Sr4MgZnSb3As (Cm)

This crystal was built from Sr2MgSb2 (Cmc21; itself a constructed crystal) by replacing 50% of the Mg by Zn in an ordered pattern, then replacing 25% of the Sb by As in an ordered pattern.

Method
HSE06: hybrid DFT (VASP), gave the structure
r2SCAN: meta-GGA DFT (VASP), relaxed for itself
MACE-MPA-0+D3(BJ): machine-learned potential, relaxed for itself

Computing times, on virtual CPUs of a shared Intel Xeon server
Method | k-points | One run
HSE06 (VASP) | 3×2×3 | 6.7 min on 8 CPUs
r2SCAN (VASP) | 5×3×5 | 4 min on 4 CPUs
M06-SX (VASP) | 3×2×3 | 2.7 min on 16 CPUs
MACE-MPA-0+D3(BJ) | n/a | under 1 s on 1 CPU
One run is the wall time to compute the 10-atom cell from scratch, at fixed geometry with those k-points, plus any analysis of its bands, orbitals and charges, which differs between methods. Semilocal runs correct the energies, forces and stresses of HSE06 (VASP) for a coarse k-mesh, and a single run's time leaves them out.

Spin-orbit coupling is left out of the properties listed below, though the crystal holds Sb. The HSE06 k-mesh is coarse, which can put its gap about 0.1 eV off.

Properties
Property | Method and value
Band gap (eV) | HSE06 gives 1.25, r2SCAN gives 1.00
Formation energy (eV/atom) | HSE06 gives −1.041, r2SCAN gives −1.095, MACE-MPA-0+D3(BJ) gives −0.895
Volume per atom (Å³) | HSE06 gives 32.02, r2SCAN gives 32.06, MACE-MPA-0+D3(BJ) gives 30.53
Bulk modulus (GPa) | MACE-MPA-0+D3(BJ) gives 37

In HSE06 the valence edge is mainly Sb p. PBEsol in the program VASP disagrees on the band gap, giving 0.59 eV.

Stability
At 0 K, MACE-MPA-0+D3(BJ) finds no imaginary vibration in a supercell of 80 atoms.

Structure
The crystal is monoclinic (Cm). Its primitive cell in extended XYZ format, in Å:
10
Lattice="1.1936 -4.4539 0 0.1353 0.0363 8.0359 -7.7485 -4.4634 0.0283" pbc="T T T"
Zn -0.81 -2.604 5.223
Mg -5.536 -6.257 1.275
Sr -7.12 -4.295 4.031
Sr 0.65 -4.6 0.006
Sr -4.179 -3.507 6.859
Sr -2.318 -5.395 2.701
As -4.944 -3.712 1.871
Sb -1.491 -5.173 5.877
Sb -0.472 -2.513 2.381
Sb -5.941 -6.366 6.367